Relaxed structures from a DFT study of CH2NH adsorbed on Ni/Si-terminated NiSi(010) (axes b < a < c)

They can include metastable forms and reference structures, such as a clean host or a free molecule. Learned potentials proposed many of the starting structures, and made any amorphous part.

A slab (CH3NNi40Si40), relaxed in rev-vdW-DF2 with the first 32 atoms held:
85
Lattice="11.2008 0 0 -5.6004 10.3126 0 0 0 22.5" pbc="T T F"
Ni 1.742 0.04 6
Ni 7.342 0.04 6
Si -0.473 0.931 6
Si 5.128 0.931 6
Ni 1.058 2.618 6
Ni 6.659 2.618 6
Si 3.273 3.509 6
Si 8.873 3.509 6
Ni 1.742 5.196 6
Ni 7.343 5.196 6
Si -0.473 6.087 6
Si 5.128 6.087 6
Ni 1.058 7.774 6
Ni 6.659 7.774 6
Si -2.328 8.666 6
Si 3.273 8.666 6
Si 2.328 1.647 7.682
Si 7.928 1.647 7.682
Ni -1.058 2.538 7.682
Ni 4.542 2.538 7.682
Si 0.473 4.225 7.682
Si 6.073 4.225 7.682
Ni -1.742 5.117 7.682
Ni 3.858 5.117 7.682
Si -3.273 6.803 7.682
Si 2.328 6.803 7.682
Ni -1.058 7.695 7.682
Ni 4.542 7.695 7.682
Si 0.473 9.382 7.682
Si 6.073 9.382 7.682
Ni -1.742 10.273 7.682
Ni 3.858 10.273 7.682
Si 5.149 0.941 9.345
Ni 1.047 2.629 9.338
Si 3.242 3.521 9.329
Si 8.872 3.528 9.345
Si 5.127 6.104 9.337
Ni 1.044 7.781 9.342
Ni 6.657 7.777 9.333
Si -2.34 8.673 9.344
Ni 1.735 0.052 9.395
Ni 7.355 0.058 9.371
Si -0.468 0.921 9.35
Ni 6.672 2.637 9.391
Ni 1.731 5.207 9.365
Ni 7.352 5.205 9.361
Si -0.475 6.064 9.372
Si 3.26 8.682 9.352
Si 2.344 1.702 11.041
Ni -1.055 2.528 10.982
Ni 4.515 2.564 10.978
Si 6.018 4.274 11.005
Ni 3.847 5.146 10.998
Si -3.248 6.776 11.028
Si 2.305 6.815 11.035
Ni -1.07 7.681 11
Ni 4.5 7.692 11.021
Si 6.054 9.318 11.019
Si 0.446 9.367 11.017
Ni -1.729 10.287 11.006
Si 7.978 1.662 11.068
Si 0.499 4.185 11.083
Ni -1.7 5.087 11.114
Ni 3.891 10.285 11.089
Ni 1.768 0.046 12.459
Ni 7.318 0.071 12.543
Ni 6.612 2.69 12.482
Si 5.21 0.933 12.612
Si -0.305 0.959 12.619
Ni 7.301 5.228 12.559
Ni 1.757 5.26 12.603
Ni 1.041 7.827 12.587
Ni 6.667 7.772 12.562
Si -2.398 8.62 12.642
Ni 1.157 2.678 12.697
Si 3.254 3.538 12.667
Si 8.779 3.481 12.711
Si -0.382 6.094 12.681
Si 5.162 6.061 12.695
Si 3.168 8.643 12.668
N -0.395 2.011 14.067
C -1.529 2.913 14.329
H 0.034 1.651 14.926
H -1.178 3.809 14.87
H 8.913 2.413 14.957

A slab (CH3NNi40Si40), relaxed in rev-vdW-DF2 with the first 32 atoms held:
85
Lattice="11.2008 0 0 -5.6004 10.3126 0 0 0 22.5" pbc="T T F"
Ni 1.742 0.04 6
Ni 7.342 0.04 6
Si -0.473 0.931 6
Si 5.128 0.931 6
Ni 1.058 2.618 6
Ni 6.659 2.618 6
Si 3.273 3.509 6
Si 8.873 3.509 6
Ni 1.742 5.196 6
Ni 7.343 5.196 6
Si -0.473 6.087 6
Si 5.128 6.087 6
Ni 1.058 7.774 6
Ni 6.659 7.774 6
Si -2.328 8.666 6
Si 3.273 8.666 6
Si 2.328 1.647 7.682
Si 7.928 1.647 7.682
Ni -1.058 2.538 7.682
Ni 4.542 2.538 7.682
Si 0.473 4.225 7.682
Si 6.073 4.225 7.682
Ni -1.742 5.117 7.682
Ni 3.858 5.117 7.682
Si -3.273 6.803 7.682
Si 2.328 6.803 7.682
Ni -1.058 7.695 7.682
Ni 4.542 7.695 7.682
Si 0.473 9.382 7.682
Si 6.073 9.382 7.682
Ni -1.742 10.273 7.682
Ni 3.858 10.273 7.682
Ni 7.362 0.042 9.339
Si -0.457 0.927 9.349
Si 8.84 3.503 9.334
Si -0.43 6.103 9.311
Ni 1.081 7.797 9.348
Si -2.352 8.689 9.318
Ni 1.74 0.056 9.356
Si 5.136 0.948 9.354
Ni 1.073 2.625 9.39
Ni 6.647 2.634 9.374
Si 3.278 3.507 9.361
Ni 1.76 5.202 9.352
Ni 7.317 5.204 9.382
Si 5.114 6.097 9.366
Ni 6.635 7.786 9.36
Si 3.298 8.658 9.378
Ni -1.734 5.134 10.921
Ni -1.065 7.72 10.936
Si 7.959 1.618 11.021
Ni -1.07 2.526 10.993
Si 0.409 4.245 10.993
Ni 3.863 5.115 11.05
Si -3.231 6.843 10.988
Si 2.337 6.8 11.045
Si 0.47 9.395 11.011
Si 6.064 9.355 11.045
Ni -1.717 10.269 11.011
Ni 3.886 10.26 11.036
Si 2.366 1.64 11.074
Ni 4.512 2.547 11.073
Si 6.029 4.234 11.079
Ni 4.518 7.672 11.131
Ni 6.702 2.638 12.535
Ni 1.047 2.691 12.512
Ni 1.599 5.274 12.528
Ni 7.42 5.263 12.488
Ni 1.003 7.807 12.543
Ni 1.764 0.036 12.566
Ni 7.339 0.065 12.577
Si -0.354 0.918 12.638
Si 5.228 0.913 12.633
Si 8.819 3.503 12.621
Ni 6.702 7.785 12.564
Si 3.16 3.603 12.73
Si -0.543 6.116 12.653
Si -2.352 8.6 12.682
Si 3.149 8.642 12.693
Si 5.221 6.041 12.758
N 4.492 5.464 14.236
C 4.055 4.073 14.391
H 4.894 3.376 14.592
H 4.791 5.904 15.109
H 3.334 3.987 15.221

A slab (CH3NNi40Si40), relaxed in rev-vdW-DF2 with the first 32 atoms held:
85
Lattice="11.2008 0 0 -5.6004 10.3126 0 0 0 22.5" pbc="T T F"
Ni 1.742 0.04 6
Ni 7.342 0.04 6
Si -0.473 0.931 6
Si 5.128 0.931 6
Ni 1.058 2.618 6
Ni 6.659 2.618 6
Si 3.273 3.509 6
Si 8.873 3.509 6
Ni 1.742 5.196 6
Ni 7.343 5.196 6
Si -0.473 6.087 6
Si 5.128 6.087 6
Ni 1.058 7.774 6
Ni 6.659 7.774 6
Si -2.328 8.666 6
Si 3.273 8.666 6
Si 2.328 1.647 7.682
Si 7.928 1.647 7.682
Ni -1.058 2.538 7.682
Ni 4.542 2.538 7.682
Si 0.473 4.225 7.682
Si 6.073 4.225 7.682
Ni -1.742 5.117 7.682
Ni 3.858 5.117 7.682
Si -3.273 6.803 7.682
Si 2.328 6.803 7.682
Ni -1.058 7.695 7.682
Ni 4.542 7.695 7.682
Si 0.473 9.382 7.682
Si 6.073 9.382 7.682
Ni -1.742 10.273 7.682
Ni 3.858 10.273 7.682
Si 5.127 0.947 9.336
Ni 1.044 2.624 9.341
Ni 6.657 2.62 9.333
Si 8.861 3.516 9.344
Si -0.452 6.098 9.345
Ni 6.648 7.785 9.338
Si -2.358 8.677 9.329
Si 3.272 8.684 9.345
Ni 7.352 0.048 9.361
Ni 1.731 0.051 9.365
Si -0.475 0.907 9.372
Si 3.26 3.525 9.352
Ni 1.754 5.214 9.371
Ni 7.335 5.208 9.395
Si 5.133 6.076 9.35
Ni 1.071 7.793 9.391
Si 7.952 1.619 11.028
Si 2.305 1.658 11.035
Ni -1.071 2.523 10.999
Ni 4.5 2.535 11.02
Si 0.445 4.209 11.016
Si 6.054 4.161 11.019
Ni -1.73 5.13 11.006
Si -3.257 6.857 11.042
Ni -1.086 7.72 10.979
Ni 4.546 7.683 10.983
Si 0.417 9.43 11.005
Ni -1.754 10.303 10.998
Ni 3.891 5.128 11.089
Si 2.378 6.817 11.067
Si 6.099 9.341 11.083
Ni 3.901 10.243 11.114
Ni 1.718 5.225 12.542
Ni 7.368 5.201 12.46
Ni 1.012 7.845 12.481
Ni 1.756 0.104 12.603
Ni 7.3 0.071 12.56
Ni 6.666 2.615 12.562
Ni 1.042 2.67 12.587
Si 8.802 3.462 12.643
Si -0.39 6.088 12.61
Si 5.295 6.114 12.618
Si -0.384 0.938 12.682
Si 5.161 0.904 12.695
Si 3.168 3.485 12.669
Ni 6.756 7.833 12.697
Si 3.179 8.635 12.711
Si -2.349 8.695 12.666
N 5.205 7.163 14.067
C 4.068 8.062 14.329
H 5.635 6.803 14.925
H 4.415 8.958 14.873
H 3.307 7.561 14.954
